Relaxed point defects in Li3Ga2N3 (P3m1)

Each is one defect in a periodic cell, named by the atoms that it adds and removes. Nearby atoms may have rearranged, and its site needn't be the most stable one. Unless it was free, the lattice is the bulk crystal's, which may come from another functional.

Li in place of one Ga atom (Ga17Li28N27, charge -2), relaxed in r2SCAN:
72
Lattice="-9.8894 0 0 -4.9447 -8.5645 0 -4.9447 2.8548 8.4542" pbc="T T T"
Li -11.55 -6.668 0.446
Li -8.226 -6.668 0.446
Li -9.888 -3.788 0.446
Li -6.598 -3.809 0.449
Li -3.29 -3.809 0.449
Li -4.944 -0.944 0.449
Li -4.943 -6.765 0.511
Li -8.327 -0.897 0.508
Li -1.56 -0.898 0.508
Ga -9.887 -5.707 1.947
Ga -13.222 -5.722 1.984
Ga -6.554 -5.723 1.984
Ga -4.944 -2.855 1.983
Ga -11.545 -2.816 1.983
Ga -8.231 -2.814 1.983
Li -9.89 -0.004 1.986
Ga -6.621 -0.025 1.984
Ga -3.266 -0.024 1.983
N -11.528 -6.657 2.578
N -8.247 -6.657 2.58
N -13.183 -3.809 2.59
N -9.888 -3.813 2.581
N -6.594 -3.809 2.59
N -4.943 -0.949 2.59
N -14.831 -6.571 2.674
N -11.617 -0.997 2.673
N -8.16 -0.995 2.674
Li -9.888 -1.725 3.841
Li -11.382 0.863 3.842
Li -8.387 0.864 3.844
Li -14.831 -4.812 3.909
Li -11.539 -4.753 3.876
Li -8.233 -4.753 3.876
Li -13.142 -1.879 3.909
Li -6.634 -1.877 3.909
Li -4.942 0.95 3.876
N -11.558 -4.746 5.84
N -8.224 -4.748 5.841
N -4.944 0.929 5.84
N -14.833 -4.757 5.896
N -13.189 -1.906 5.897
N -9.889 -1.897 5.881
N -6.592 -1.903 5.897
N -11.531 0.948 5.881
N -8.249 0.946 5.883
Ga -16.488 -5.709 6.321
Ga -13.18 -5.711 6.322
Ga -14.836 -2.855 6.333
Ga -11.534 -2.858 6.321
Ga -8.243 -2.86 6.321
Ga -13.187 0.004 6.322
Ga -6.591 0.006 6.322
Ga -9.891 -5.711 6.36
Ga -9.891 -0.001 6.368
Li -18.144 -4.766 7.896
Li -14.834 -4.762 7.923
Li -11.524 -4.766 7.896
Li -16.485 -1.903 7.923
Li -13.184 -1.902 7.923
Li -9.89 -1.943 7.942
Li -14.834 0.966 7.897
Li -11.571 0.97 7.941
Li -8.209 0.97 7.941
N -9.889 -5.709 8.308
N -16.489 -5.707 8.44
N -13.179 -5.707 8.44
N -14.834 -2.854 8.431
N -11.536 -2.861 8.441
N -8.242 -2.86 8.44
N -13.191 0.005 8.441
N -9.89 0 8.447
N -6.588 0.005 8.441

Li in place of one Ga atom (Ga17Li28N27, charge -1, atomic moments summing to 0.7 μB), relaxed in r2SCAN:
72
Lattice="-9.8894 0 0 -4.9447 -8.5645 0 -4.9447 2.8548 8.4542" pbc="T T T"
Li -4.952 -6.762 0.531
Li -11.554 -6.671 0.46
Li -8.228 -6.67 0.459
Li -9.889 -3.796 0.457
Li -6.599 -3.813 0.458
Li -3.295 -3.812 0.459
Li -4.946 -0.954 0.461
Li -8.332 -0.92 0.536
Li -1.565 -0.916 0.541
Ga -13.222 -5.721 1.997
Ga -9.888 -5.71 1.958
Ga -6.556 -5.718 1.996
Ga -4.944 -2.856 1.989
Ga -11.546 -2.822 1.996
Ga -8.231 -2.822 1.995
Li -9.89 0 2.018
Ga -6.621 -0.024 2
Ga -3.269 -0.025 2
N -11.531 -6.658 2.579
N -8.246 -6.66 2.581
N -13.181 -3.81 2.589
N -9.889 -3.814 2.582
N -6.594 -3.807 2.592
N -4.945 -0.945 2.586
N -14.832 -6.574 2.67
N -11.611 -0.994 2.666
N -8.165 -0.993 2.668
Li -9.888 -1.73 3.848
Li -11.384 0.864 3.85
Li -14.833 -4.81 3.91
Li -11.539 -4.757 3.878
Li -8.235 -4.757 3.876
Li -13.143 -1.885 3.909
Li -6.634 -1.885 3.91
Li -8.389 0.864 3.852
Li -4.943 0.949 3.878
N -11.553 -4.752 5.845
N -8.224 -4.749 5.845
N -4.946 0.936 5.842
N -14.837 -4.756 5.897
N -13.184 -1.905 5.895
N -9.891 -1.892 5.881
N -6.594 -1.908 5.896
N -11.533 0.946 5.881
N -8.243 0.949 5.883
Ga -16.484 -5.715 6.3
Ga -13.184 -5.71 6.301
Ga -9.888 -5.71 6.309
Ga -14.832 -2.852 6.323
Ga -11.533 -2.855 6.305
Ga -8.248 -2.852 6.303
Ga -13.188 0.003 6.306
Ga -6.59 0.002 6.305
Ga -9.888 0.004 6.361
Li -14.831 -4.751 7.911
Li -18.129 -4.743 7.87
Li -11.528 -4.74 7.875
Li -16.479 -1.896 7.913
Li -13.182 -1.896 7.915
Li -9.889 -1.933 7.932
Li -14.825 0.96 7.879
Li -11.569 0.971 7.933
Li -8.204 0.974 7.934
N -9.888 -5.707 8.296
N -16.502 -5.707 8.44
N -13.165 -5.706 8.44
N -14.835 -2.858 8.434
N -11.533 -2.863 8.442
N -8.247 -2.866 8.441
N -13.193 0.009 8.443
N -9.888 0.004 8.445
N -6.582 0.012 8.441

Ga in place of one N atom (Ga19Li27N26, charge +2), loosely relaxed in r2SCAN:
72
Lattice="-9.8894 0 0 -4.9447 -8.5645 0 -4.9447 2.8548 8.4542" pbc="T T T"
Li -4.944 -6.657 0.384
Li -11.544 -6.647 0.408
Li -8.232 -6.646 0.407
Li -9.887 -3.806 0.397
Li -6.598 -3.806 0.4
Li -3.289 -3.806 0.399
Li -8.242 -0.949 0.407
Li -4.944 -0.947 0.361
Li -1.644 -0.949 0.406
Ga -13.22 -5.696 1.904
Ga -9.887 -5.701 1.937
Ga -6.553 -5.698 1.903
Ga -11.527 -2.861 1.937
Ga -8.246 -2.862 1.936
Ga -4.944 -2.829 1.895
Ga -9.888 -0.041 1.929
Ga -6.579 -0.002 1.89
Ga -3.311 -0.001 1.89
N -4.944 -0.941 2.535
N -11.555 -6.672 2.573
N -8.224 -6.672 2.574
N -13.2 -3.79 2.575
N -9.887 -3.809 2.562
N -6.576 -3.79 2.572
N -11.554 -0.94 2.578
N -8.226 -0.942 2.577
Li -11.565 -4.771 3.896
Li -8.211 -4.771 3.894
Li -14.838 -4.303 3.909
Li -13.181 -1.909 3.877
Li -9.884 -1.899 3.911
Li -6.599 -1.911 3.876
Li -11.975 0.711 3.936
Li -7.793 0.699 3.943
Li -4.942 0.944 3.884
Ga -14.823 -6.751 4.607
N -14.833 -4.829 5.852
N -11.517 -4.75 5.877
N -8.26 -4.75 5.876
N -13.191 -1.903 5.858
N -9.889 -1.931 5.878
N -6.588 -1.903 5.857
N -4.944 0.949 5.871
N -11.498 0.97 5.875
N -8.277 0.97 5.878
Ga -9.888 -5.71 6.281
Ga -11.541 -2.854 6.302
Ga -8.238 -2.855 6.301
Ga -14.834 -2.837 6.327
Ga -13.209 -0.016 6.348
Ga -16.562 -5.667 6.411
Ga -13.103 -5.665 6.413
Ga -9.889 -0.11 6.431
Ga -6.567 -0.016 6.352
Li -14.834 -4.752 7.911
Li -18.162 -4.74 7.925
Li -11.506 -4.739 7.925
Li -16.483 -1.908 7.899
Li -13.185 -1.907 7.898
Li -9.889 -1.942 7.927
Li -14.832 0.964 7.91
Li -11.544 0.95 7.913
Li -8.233 0.951 7.915
N -16.488 -5.703 8.405
N -13.179 -5.702 8.405
N -9.888 -5.711 8.442
N -14.834 -2.861 8.404
N -11.547 -2.844 8.399
N -8.231 -2.845 8.402
N -13.182 0.007 8.413
N -9.889 -0.004 8.409
N -6.594 0.006 8.415

Ga in place of one N atom (Ga19Li27N26, charge +4), loosely relaxed in r2SCAN:
72
Lattice="-9.8894 0 0 -4.9447 -8.5645 0 -4.9447 2.8548 8.4542" pbc="T T T"
N -13.194 -5.714 0.073
N -6.586 -5.714 0.072
N -9.889 0.011 0.073
Li -9.887 -3.804 0.344
Li -4.944 -0.951 0.33
Li -11.53 -6.677 0.371
Li -8.248 -6.678 0.368
Li -6.58 -3.79 0.37
Li -3.307 -3.791 0.371
Li -8.223 -0.948 0.373
Li -1.664 -0.948 0.371
Li -4.944 -6.659 0.51
Ga -9.888 -5.709 1.901
Ga -11.537 -2.855 1.9
Ga -8.24 -2.855 1.899
Ga -4.944 -2.816 1.865
Ga -6.56 -0.022 1.864
Ga -3.328 -0.022 1.864
Ga -12.987 -5.595 1.962
Ga -6.795 -5.592 1.957
Ga -9.889 -0.227 1.961
N -9.888 -3.808 2.523
N -4.944 -0.953 2.509
N -11.497 -6.693 2.589
N -8.28 -6.694 2.588
N -13.189 -3.757 2.591
N -6.589 -3.757 2.589
N -11.579 -0.974 2.586
N -8.199 -0.973 2.583
Li -11.467 -4.716 3.941
Li -8.307 -4.708 3.942
Li -14.836 -4.221 3.88
Li -9.887 -1.991 3.94
Li -13.155 -1.923 3.863
Li -6.624 -1.923 3.862
Li -11.999 0.68 3.887
Li -7.774 0.675 3.886
Li -4.944 0.983 3.868
Ga -14.829 -6.664 4.576
N -14.834 -4.892 5.754
N -11.426 1.018 5.766
N -8.352 1.018 5.767
N -11.502 -4.735 5.908
N -8.278 -4.735 5.907
N -13.176 -1.908 5.857
N -9.89 -1.947 5.905
N -6.605 -1.91 5.855
N -4.944 0.967 5.862
Ga -9.889 -5.706 6.278
Ga -11.538 -2.853 6.278
Ga -8.242 -2.854 6.281
Ga -14.834 -2.822 6.318
Ga -13.208 -0.013 6.316
Ga -6.568 -0.014 6.316
Ga -16.579 -5.655 6.402
Ga -13.089 -5.654 6.404
Ga -9.89 -0.113 6.406
Li -14.835 -4.773 7.87
Li -16.5 -1.913 7.901
Li -13.168 -1.913 7.9
Li -14.834 0.971 7.899
Li -11.525 0.958 7.871
Li -8.253 0.957 7.871
Li -18.184 -4.727 7.959
Li -11.484 -4.727 7.959
Li -9.89 -1.967 7.96
N -16.484 -5.707 8.375
N -13.183 -5.708 8.375
N -14.834 -2.874 8.36
N -13.169 0.01 8.362
N -9.889 -0.003 8.376
N -6.608 0.008 8.362

Ga in place of one N atom (Ga19Li27N26, charge -2), loosely relaxed in r2SCAN:
72
Lattice="-9.8894 0 0 -4.9447 -8.5645 0 -4.9447 2.8548 8.4542" pbc="T T T"
Li -11.554 -6.653 0.441
Li -8.222 -6.654 0.44
Li -9.889 -3.805 0.426
Li -6.592 -3.83 0.445
Li -3.297 -3.828 0.444
Li -4.946 -0.953 0.357
Li -8.26 -0.939 0.442
Li -1.63 -0.938 0.441
Li -4.943 -6.658 0.458
Ga -9.887 -5.711 1.939
Ga -11.541 -2.849 1.939
Ga -8.234 -2.85 1.941
Ga -4.945 -2.835 1.908
Ga -6.572 -0.017 1.908
Ga -3.319 -0.017 1.908
Ga -9.89 0.013 2.049
Ga -13.175 -5.714 2.057
Ga -6.597 -5.718 2.059
N -11.438 -6.693 2.561
N -8.338 -6.694 2.565
N -9.888 -3.808 2.581
N -13.161 -3.712 2.566
N -6.616 -3.715 2.572
N -11.611 -1.018 2.572
N -8.171 -1.019 2.574
N -4.945 -0.957 2.564
Ga -14.83 -6.657 3.412
Li -11.555 -4.758 3.884
Li -8.21 -4.763 3.884
Li -13.162 -1.917 3.859
Li -9.883 -1.852 3.88
Li -6.613 -1.916 3.86
Li -4.943 0.981 3.857
Li -14.826 -4.386 3.97
Li -11.855 0.76 3.958
Li -7.909 0.768 3.961
N -11.544 -4.76 5.857
N -8.24 -4.761 5.857
N -14.834 -4.699 5.94
N -13.196 -1.9 5.86
N -9.891 -1.897 5.859
N -6.583 -1.898 5.861
N -11.591 0.918 5.927
N -8.192 0.918 5.927
N -4.946 0.939 5.86
Ga -16.466 -5.721 6.253
Ga -13.204 -5.722 6.253
Ga -9.891 -5.714 6.326
Ga -11.54 -2.853 6.327
Ga -8.239 -2.852 6.327
Ga -9.891 0.019 6.253
Ga -14.835 -2.828 6.361
Ga -13.212 -0.016 6.363
Ga -6.57 -0.014 6.365
Li -18.13 -4.76 7.901
Li -11.539 -4.759 7.901
Li -14.835 -4.743 7.907
Li -16.493 -1.911 7.919
Li -13.175 -1.911 7.919
Li -9.89 -1.903 7.901
Li -11.555 0.941 7.908
Li -8.228 0.942 7.909
Li -14.835 0.964 7.919
N -16.484 -5.712 8.408
N -13.186 -5.712 8.408
N -9.89 -5.718 8.401
N -11.544 -2.851 8.405
N -14.834 -2.837 8.424
N -8.233 -2.849 8.401
N -13.206 -0.009 8.423
N -9.891 -0.002 8.408
N -6.574 -0.008 8.423

Ga in place of one N atom (Ga19Li27N26, charge +3, atomic moments summing to 0.7 μB), loosely relaxed in r2SCAN:
72
Lattice="-9.8894 0 0 -4.9447 -8.5645 0 -4.9447 2.8548 8.4542" pbc="T T T"
N -9.889 0.007 0.028
Li -4.944 -0.947 0.343
Li -11.536 -6.661 0.382
Li -8.242 -6.661 0.381
Li -9.888 -3.803 0.362
Li -6.591 -3.797 0.381
Li -3.297 -3.797 0.382
Li -8.233 -0.948 0.387
Li -1.654 -0.948 0.386
Li -4.944 -6.653 0.452
Ga -9.888 -5.704 1.91
Ga -13.107 -5.649 1.931
Ga -6.67 -5.649 1.928
Ga -11.532 -2.858 1.912
Ga -8.244 -2.857 1.911
Ga -4.945 -2.821 1.876
Ga -9.889 -0.133 1.945
Ga -6.569 -0.009 1.874
Ga -3.32 -0.009 1.875
N -9.888 -3.808 2.536
N -4.944 -0.946 2.515
N -11.525 -6.679 2.573
N -8.254 -6.679 2.573
N -13.193 -3.772 2.575
N -6.585 -3.772 2.571
N -11.566 -0.958 2.577
N -8.212 -0.957 2.575
Li -11.512 -4.74 3.913
Li -8.261 -4.738 3.911
Li -14.837 -4.266 3.88
Li -9.886 -1.953 3.923
Li -13.165 -1.919 3.864
Li -6.614 -1.919 3.863
Li -11.977 0.695 3.902
Li -7.795 0.687 3.905
Li -4.945 0.973 3.87
Ga -14.827 -6.701 4.616
N -14.834 -4.872 5.794
N -11.46 0.996 5.818
N -8.316 0.996 5.821
N -11.508 -4.741 5.889
N -8.271 -4.741 5.888
N -13.183 -1.907 5.851
N -9.89 -1.94 5.889
N -6.598 -1.908 5.85
N -4.945 0.961 5.861
Ga -9.889 -5.706 6.279
Ga -11.539 -2.853 6.296
Ga -8.241 -2.854 6.296
Ga -14.834 -2.829 6.314
Ga -13.209 -0.014 6.323
Ga -6.568 -0.014 6.326
Ga -16.578 -5.659 6.41
Ga -13.09 -5.658 6.412
Ga -9.89 -0.116 6.42
Li -14.835 -4.763 7.884
Li -18.176 -4.731 7.941
Li -11.492 -4.731 7.942
Li -9.89 -1.954 7.941
Li -16.491 -1.908 7.893
Li -13.179 -1.907 7.892
Li -14.833 0.969 7.899
Li -11.535 0.955 7.888
Li -8.244 0.954 7.889
N -16.487 -5.704 8.386
N -13.181 -5.704 8.387
N -14.834 -2.868 8.372
N -11.542 -2.849 8.45
N -13.176 0.01 8.38
N -9.889 -0.002 8.39
N -6.601 0.009 8.381
N -8.238 -2.85 8.453

Ga in place of one N atom (Ga19Li27N26, charge +1, atomic moments summing to 0.6 μB), relaxed in r2SCAN:
72
Lattice="-9.8894 0 0 -4.9447 -8.5645 0 -4.9447 2.8548 8.4542" pbc="T T T"
N -9.884 0.005 0.026
Li -4.94 -0.936 0.342
Li -4.944 -6.666 0.386
Li -11.55 -6.638 0.427
Li -8.212 -6.632 0.441
Li -9.886 -3.795 0.404
Li -6.593 -3.797 0.403
Li -3.29 -3.793 0.398
Li -8.251 -0.941 0.436
Li -1.625 -0.936 0.444
Ga -13.263 -5.676 1.923
Ga -9.886 -5.697 1.948
Ga -11.535 -2.861 1.938
Ga -8.235 -2.862 1.937
Ga -4.944 -2.817 1.898
Ga -6.57 -0.014 1.882
Ga -3.315 -0.01 1.878
Ga -6.488 -5.672 1.953
Ga -9.874 -0.011 2.054
N -4.939 -0.935 2.539
N -11.57 -6.675 2.581
N -8.217 -6.677 2.584
N -13.197 -3.775 2.572
N -9.887 -3.805 2.567
N -6.582 -3.758 2.569
N -11.599 -0.988 2.578
N -8.171 -0.998 2.576
Li -11.576 -4.783 3.896
Li -8.197 -4.787 3.895
Li -14.86 -4.374 3.923
Li -13.188 -1.95 3.874
Li -9.889 -1.9 3.912
Li -6.603 -1.944 3.869
Li -7.784 0.594 3.948
Li -4.957 0.946 3.885
Li -12.066 0.589 3.961
Ga -14.882 -6.938 4.275
N -14.829 -4.736 5.89
N -11.524 -4.746 5.879
N -8.248 -4.745 5.878
N -13.183 -1.887 5.863
N -9.887 -1.913 5.882
N -6.589 -1.887 5.862
N -11.514 0.972 5.853
N -8.256 0.976 5.859
N -4.941 0.963 5.874
Ga -9.886 -5.698 6.304
Ga -14.83 -2.817 6.335
Ga -11.537 -2.849 6.311
Ga -8.236 -2.848 6.306
Ga -16.506 -5.66 6.356
Ga -13.155 -5.663 6.354
Ga -9.881 -0.062 6.389
Ga -13.211 -0.004 6.364
Ga -6.566 0.001 6.355
Li -18.145 -4.747 7.923
Li -14.826 -4.723 7.914
Li -11.519 -4.746 7.924
Li -16.484 -1.899 7.905
Li -13.177 -1.903 7.909
Li -9.887 -1.923 7.921
Li -14.833 0.981 7.921
Li -11.549 0.967 7.9
Li -8.221 0.971 7.904
N -16.482 -5.696 8.395
N -13.178 -5.693 8.396
N -14.831 -2.842 8.432
N -11.535 -2.837 8.418
N -8.234 -2.838 8.409
N -13.182 0.013 8.408
N -9.886 0.012 8.399
N -6.592 0.012 8.413

Ga in place of one N atom (Ga19Li27N26, charge -1, atomic moments summing to 0.6 μB), loosely relaxed in r2SCAN:
72
Lattice="-9.8894 0 0 -4.9447 -8.5645 0 -4.9447 2.8548 8.4542" pbc="T T T"
N -9.891 -0.008 0.005
Li -11.544 -6.661 0.432
Li -8.232 -6.661 0.428
Li -9.889 -3.805 0.409
Li -6.59 -3.815 0.43
Li -3.3 -3.812 0.432
Li -4.946 -0.951 0.35
Li -8.246 -0.945 0.433
Li -1.645 -0.943 0.43
Li -4.943 -6.653 0.506
Ga -9.886 -5.715 1.93
Ga -8.231 -2.852 1.931
Ga -11.543 -2.85 1.93
Ga -4.948 -2.825 1.906
Ga -6.568 -0.02 1.906
Ga -3.326 -0.018 1.906
Ga -13.094 -5.66 2.057
Ga -6.667 -5.672 2.053
Ga -9.892 -0.087 2.057
N -11.434 -6.69 2.566
N -8.337 -6.689 2.571
N -9.887 -3.807 2.575
N -13.158 -3.707 2.575
N -6.62 -3.716 2.578
N -11.607 -1.023 2.575
N -8.175 -1.025 2.575
N -4.946 -0.955 2.561
Ga -14.84 -6.672 3.232
Li -11.492 -4.725 3.918
Li -8.259 -4.734 3.916
Li -14.818 -4.389 3.939
Li -13.146 -1.924 3.856
Li -9.879 -1.933 3.917
Li -6.628 -1.925 3.858
Li -11.855 0.757 3.937
Li -7.915 0.773 3.941
Li -4.942 0.999 3.859
N -11.531 -4.754 5.885
N -8.251 -4.753 5.886
N -14.837 -4.728 5.9
N -13.188 -1.904 5.863
N -9.891 -1.911 5.885
N -6.595 -1.904 5.865
N -11.568 0.933 5.899
N -8.215 0.935 5.902
N -4.948 0.952 5.868
Ga -16.482 -5.714 6.279
Ga -13.189 -5.712 6.274
Ga -9.89 -5.714 6.338
Ga -11.543 -2.852 6.341
Ga -8.239 -2.852 6.34
Ga -14.836 -2.833 6.347
Ga -13.208 -0.012 6.349
Ga -9.891 0.004 6.271
Ga -6.576 -0.012 6.351
Li -18.14 -4.754 7.93
Li -11.53 -4.754 7.927
Li -14.835 -4.748 7.896
Li -16.492 -1.91 7.916
Li -13.179 -1.91 7.914
Li -9.89 -1.911 7.925
Li -11.549 0.943 7.899
Li -8.234 0.944 7.9
Li -14.835 0.962 7.916
N -16.483 -5.712 8.403
N -13.188 -5.711 8.403
N -11.545 -2.851 8.447
N -14.834 -2.844 8.41
N -13.198 -0.006 8.412
N -9.891 0.001 8.404
N -6.582 -0.005 8.412
N -18.124 -2.849 8.451

Ga in place of one Li atom (Ga19Li26N27, charge +2), loosely relaxed in r2SCAN:
72
Lattice="-9.8894 0 0 -4.9447 -8.5645 0 -4.9447 2.8548 8.4542" pbc="T T T"
N -4.881 -2.821 0.01
N -1.709 -2.822 0.009
N -3.295 -0.07 0.01
Li -11.534 -6.661 0.415
Li -8.238 -6.688 0.42
Li -4.943 -6.661 0.416
Li -9.911 -3.79 0.418
Li -6.564 -3.79 0.418
Li -8.238 -0.953 0.413
Li -3.294 -3.912 0.562
Li -5.032 -0.897 0.562
Li -1.556 -0.899 0.562
Ga -9.886 -5.708 1.934
Ga -6.589 -5.708 1.934
Ga -8.237 -2.853 1.934
Ga -13.183 -5.743 1.988
Ga -11.536 -2.855 2.044
Ga -4.94 -2.854 2.044
Ga -9.857 0.016 1.988
Ga -6.618 0.016 1.988
Ga -3.293 0.001 2.044
N -14.834 -6.661 2.628
N -11.532 -6.661 2.627
N -8.238 -6.661 2.58
N -13.183 -3.817 2.62
N -9.887 -3.806 2.579
N -6.588 -3.806 2.579
N -8.238 -0.956 2.627
N -11.527 -0.948 2.618
N -4.949 -0.947 2.619
Li -14.895 -4.775 3.891
Li -11.467 -4.776 3.892
Li -8.236 -4.76 3.905
Li -9.839 -1.955 3.891
Li -6.636 -1.952 3.892
Li -11.553 1.018 3.891
Li -8.235 0.951 3.905
Li -4.923 1.015 3.891
Li -13.181 -1.904 3.953
N -14.843 -4.753 5.868
N -11.525 -4.75 5.869
N -8.243 -4.763 5.889
N -13.187 -1.907 5.902
N -9.883 -1.922 5.868
N -6.595 -1.918 5.868
N -8.242 0.947 5.944
N -11.551 0.963 5.868
N -4.929 0.959 5.868
Ga -13.184 -5.615 6.125
Ga -9.975 -0.051 6.124
Ga -6.506 -0.049 6.127
Ga -16.493 -5.7 6.336
Ga -9.878 -5.703 6.336
Ga -8.238 -2.874 6.337
Ga -14.827 -2.85 6.332
Ga -11.545 -2.847 6.332
Ga -13.183 -0.013 6.332
Li -18.13 -4.76 7.934
Li -14.829 -4.781 7.897
Li -11.541 -4.782 7.897
Li -16.499 -1.891 7.898
Li -13.184 -1.904 7.932
Li -9.87 -1.89 7.897
Li -14.855 0.958 7.897
Li -11.514 0.958 7.897
Ga -8.241 0.951 7.935
N -16.484 -5.709 8.448
N -9.885 -5.709 8.449
N -14.837 -2.857 8.424
N -11.531 -2.857 8.424
N -8.24 -2.86 8.449
N -13.184 0.004 8.424

One interstitial Li atom (Ga48Li73N72, charge +1), relaxed in r2SCAN:
193
Lattice="4.9447 -8.5645 8.4542 -9.8894 0 8.4542 -6.5929 -11.4193 0" pbc="T T T"
N -4.939 -8.568 0.025
Ga -6.621 -11.437 1.925
Ga -3.302 -5.673 1.921
Ga -1.656 -2.85 1.941
Ga -4.944 -8.566 2.002
N -4.965 -12.374 2.616
N -6.604 -9.534 2.619
N -4.938 -6.642 2.618
N -1.662 -6.639 2.615
N -3.308 -3.789 2.58
N -0.008 -3.802 2.598
N -1.66 -0.955 2.591
N -3.295 -9.519 2.688
Li -6.597 -13.352 3.901
Li -3.293 -13.359 3.922
Li -5.242 -10.643 3.883
Li -8.268 -10.457 3.905
Li -6.621 -7.598 3.927
Li 0.025 -7.594 3.922
Li -3.297 -7.263 3.884
Li 1.648 -4.759 3.915
Li -4.972 -4.737 3.903
Li -1.628 -4.738 3.9
Li -3.302 -1.901 3.904
Li -3.298 -9.514 4.752
N -4.902 -10.443 5.841
N -1.692 -10.441 5.839
N -3.301 -7.66 5.841
N -4.943 -16.178 5.892
N -9.891 -13.322 5.88
N -6.586 -13.319 5.879
N -3.293 -13.345 5.897
N -11.538 -10.467 5.899
N -8.235 -10.465 5.882
N -9.897 -7.616 5.899
N -6.615 -7.6 5.9
N 0.017 -7.602 5.893
N -8.246 -4.753 5.891
N -4.944 -4.764 5.882
N -1.651 -4.763 5.878
N -6.59 -1.901 5.894
Ga -3.292 -17.13 6.334
Ga -8.244 -14.272 6.322
Ga -4.945 -14.283 6.334
Ga -1.64 -14.286 6.336
Ga -13.182 -11.421 6.34
Ga -9.887 -11.422 6.326
Ga -6.59 -11.417 6.327
Ga -0.005 -11.419 6.323
Ga -11.541 -8.566 6.34
Ga -8.255 -8.564 6.339
Ga 1.66 -8.563 6.329
Ga -9.891 -5.711 6.332
Ga -6.603 -5.698 6.338
Ga -3.297 -5.712 6.328
Ga 0.005 -5.703 6.334
Ga -8.242 -2.852 6.331
Ga -4.943 -2.856 6.329
Ga -3.296 -11.478 6.383
Ga -4.999 -8.535 6.386
Ga -1.601 -8.533 6.383
Li -4.937 -16.182 7.924
Li -1.642 -16.185 7.931
Li -9.889 -13.326 7.911
Li -6.585 -13.328 7.908
Li -3.293 -13.35 7.933
Li -0.005 -13.324 7.91
Li -14.829 -10.468 7.934
Li -11.539 -10.466 7.932
Li -8.24 -10.464 7.912
Li -4.94 -10.465 7.911
Li -1.655 -10.464 7.908
Li 1.642 -10.462 7.903
Li -13.188 -7.616 7.932
Li -9.9 -7.611 7.931
Li -6.619 -7.598 7.936
Li -3.299 -7.615 7.911
Li 0.02 -7.599 7.929
Li 3.301 -7.61 7.918
Li -11.541 -4.757 7.911
Li -8.249 -4.753 7.922
Li -4.948 -4.758 7.915
Li -1.645 -4.76 7.91
Li -9.89 -1.903 7.912
Li -6.592 -1.901 7.925
N -3.291 -17.133 8.449
N -8.236 -14.279 8.427
N -4.942 -14.28 8.442
N -1.643 -14.279 8.447
N -9.881 -11.422 8.428
N -6.578 -11.414 8.415
N -3.296 -11.424 8.427
N -0.016 -11.41 8.413
N -8.249 -8.565 8.447
N -4.951 -8.56 8.428
N -1.646 -8.56 8.426
N 1.648 -8.562 8.434
N -9.898 -5.708 8.445
N -6.599 -5.704 8.445
N -3.297 -5.721 8.419
N 0.003 -5.707 8.44
N -8.243 -2.851 8.444
N -4.942 -2.856 8.44
N -13.183 -11.417 8.476
N -11.544 -8.566 8.478
Li -4.938 -18.078 8.885
Li -1.641 -18.08 8.896
Li -9.886 -15.231 8.869
Li -6.589 -15.228 8.878
Li -3.292 -15.235 8.89
Li 0.001 -15.232 8.893
Li -14.829 -12.369 8.891
Li -11.539 -12.371 8.888
Li -8.224 -12.378 8.857
Li -4.941 -12.378 8.877
Li -1.649 -12.375 8.878
Li 1.639 -12.355 8.855
Li -13.185 -9.518 8.917
Li -9.896 -9.514 8.892
Li -6.597 -9.514 8.878
Li -3.297 -9.515 8.877
Li 0 -9.511 8.873
Li 3.286 -9.52 8.863
Li -11.543 -6.664 8.891
Li -8.253 -6.655 8.887
Li -4.951 -6.656 8.88
Li -1.645 -6.657 8.879
Li -9.895 -3.803 8.875
Li -6.595 -3.803 8.881
Ga -6.59 -17.128 10.41
Ga -3.297 -17.132 10.417
Ga -11.534 -14.28 10.407
Ga -8.233 -14.282 10.398
Ga -4.943 -14.281 10.411
Ga -1.648 -14.275 10.413
Ga -9.857 -11.437 10.375
Ga -6.583 -11.421 10.398
Ga -3.296 -11.422 10.412
Ga -0.008 -11.41 10.397
Ga -8.243 -8.562 10.412
Ga -4.948 -8.561 10.413
Ga -1.647 -8.561 10.411
Ga 1.645 -8.564 10.404
Ga -9.895 -5.702 10.411
Ga -6.598 -5.705 10.413
Ga -3.295 -5.713 10.404
Ga -8.246 -2.856 10.41
Ga -13.184 -11.423 10.453
Ga -11.54 -8.563 10.454
N -9.884 -15.234 11.045
N -8.222 -12.377 11.034
N -4.94 -12.37 11.043
N -1.651 -12.365 11.044
N -6.589 -9.517 11.043
N -3.298 -9.514 11.036
N -0.007 -9.513 11.041
N -4.944 -6.662 11.047
N -1.65 -6.664 11.046
N -4.947 -18.082 11.057
N -6.59 -15.229 11.055
N -3.294 -15.227 11.062
N -11.512 -12.377 11.066
N -9.877 -9.533 11.069
N -8.247 -6.659 11.059
N -6.594 -3.803 11.06
Li -11.239 -10.644 12.337
Li -6.593 -19.03 12.372
Li -11.532 -16.187 12.372
Li -8.239 -16.182 12.371
Li -4.952 -16.18 12.375
Li -9.883 -13.356 12.354
Li -6.588 -13.328 12.361
Li -3.302 -13.321 12.369
Li -8.211 -10.457 12.353
Li -4.945 -10.47 12.364
Li -1.648 -10.464 12.369
Li -6.59 -7.609 12.368
Li -3.293 -7.61 12.375
N -9.894 -13.319 14.333
N -6.592 -13.325 14.336
N -8.25 -10.465 14.329
N -4.945 -10.467 14.337
N -6.586 -7.611 14.342
N -9.881 -19.031 14.355
N -11.53 -16.184 14.353
N -8.242 -16.181 14.353
Ga -9.884 -17.133 14.795
Ga -8.239 -14.274 14.778
Ga -6.594 -11.422 14.775
Ga -4.939 -8.566 14.782
N -8.247 -14.267 16.882
N -6.599 -11.417 16.88
N -4.947 -8.567 16.887
